Relaxed structures: Pm-3m RuAl(111) on R-3m Bi2Te2Se(0001)

1 cell of RuAl(111) on 1 of Bi2Te2Se(0001), with [01-1] along [1-210]; the film is strained by +2.2% and +2.2% in the plane and −1.1% along its normal. The learned potential PET-MAD placed the film on the substrate, for up to three pairs of terminations. DFT then relaxed up to 6 Å on each side of the interface, with the rest of the substrate held and the rest of the film rigid, and the same atoms of each slab alone.

The interface (7 Al, 6 Bi, 7 Ru, 3 Se and 6 Te atoms), relaxed in r2SCAN+rVV10:
29
Lattice="4.3063 0 0 -2.1532 3.7294 0 0 0 53.76" pbc="T T F"
Te 0.008 0.005 6.92
Bi 2.159 1.248 8.675
Se 0.005 2.49 10.526
Bi 0 0 12.363
Te 2.153 1.243 14.121
Te 0 2.486 17.226
Bi 0 0 18.985
Se 2.153 1.243 20.831
Bi 0 2.486 22.678
Te 0 0 24.436
Te 2.153 1.243 27.541
Bi 0 2.486 29.299
Se 4.276 0.019 31.173
Bi 2.111 1.27 32.976
Te -0.012 2.498 35
Ru 2.145 1.254 35.911
Al 4.284 0.018 36.988
Ru -0.032 2.51 37.639
Al 2.121 1.267 38.563
Ru 4.272 0.025 39.436
Al -0.031 2.51 40.247
Ru 2.127 1.264 41.1
Al 4.268 0.028 41.966
Ru -0.038 2.513 42.807
Al 2.114 1.269 43.668
Ru 4.268 0.026 44.481
Al -0.039 2.516 45.352
Ru 2.116 1.27 46.23
Al 4.269 0.029 46.919

The strained slab of Pm-3m RuAl(111) alone (7 Al and 7 Ru atoms), relaxed in r2SCAN+rVV10:
14
Lattice="4.3063 0 0 -2.1532 3.7294 0 0 0 24" pbc="T T F"
Ru 2.09 1.283 6.665
Al 4.26 0.032 7.305
Ru -0.044 2.518 8.011
Al 2.115 1.271 9.056
Ru 4.273 0.026 9.832
Al -0.026 2.508 10.642
Ru 2.126 1.265 11.518
Al 4.274 0.026 12.377
Ru -0.032 2.512 13.217
Al 2.12 1.268 14.078
Ru 4.274 0.024 14.891
Al -0.033 2.514 15.762
Ru 2.122 1.269 16.64
Al 4.275 0.028 17.329

The interface (7 Al, 6 Bi, 7 Ru, 3 Se and 6 Te atoms), relaxed in r2SCAN+rVV10:
29
Lattice="4.3063 0 0 -2.1532 3.7294 0 0 0 53.76" pbc="T T F"
Te 0.008 0.005 6.61
Bi 2.159 1.248 8.365
Se 0.005 2.49 10.216
Bi 0 0 12.052
Te 2.153 1.243 13.811
Te 0 2.486 16.916
Bi 0 0 18.674
Se 2.153 1.243 20.521
Bi 0 2.486 22.367
Te 0 0 24.126
Te 2.153 1.243 27.23
Bi 0 2.486 28.989
Se 4.292 0.015 30.86
Bi 2.127 1.274 32.67
Te -0.035 2.524 34.51
Al -0.026 0.048 36.573
Ru -0.028 2.537 37.094
Al 2.126 1.293 38.101
Ru -0.024 0.049 38.949
Al -0.027 2.537 39.771
Ru 2.128 1.294 40.645
Al -0.025 0.051 41.474
Ru -0.025 2.538 42.343
Al 2.128 1.294 43.215
Ru -0.024 0.051 44.019
Al -0.025 2.537 44.822
Ru 2.129 1.294 45.849
Al -0.023 0.05 46.559
Ru -0.019 2.536 47.204

The strained slab of Pm-3m RuAl(111) alone (7 Al and 7 Ru atoms), relaxed in r2SCAN+rVV10:
14
Lattice="4.3063 0 0 -2.1532 3.7294 0 0 0 24" pbc="T T F"
Al -0.03 0.069 6.676
Ru -0.032 2.557 7.34
Al 2.12 1.314 8.236
Ru -0.036 0.073 9.09
Al -0.032 2.557 9.897
Ru 2.126 1.311 10.766
Al -0.025 0.067 11.608
Ru -0.029 2.556 12.468
Al 2.124 1.312 13.34
Ru -0.029 0.07 14.144
Al -0.029 2.555 14.947
Ru 2.125 1.312 15.974
Al -0.028 0.068 16.684
Ru -0.024 2.554 17.329
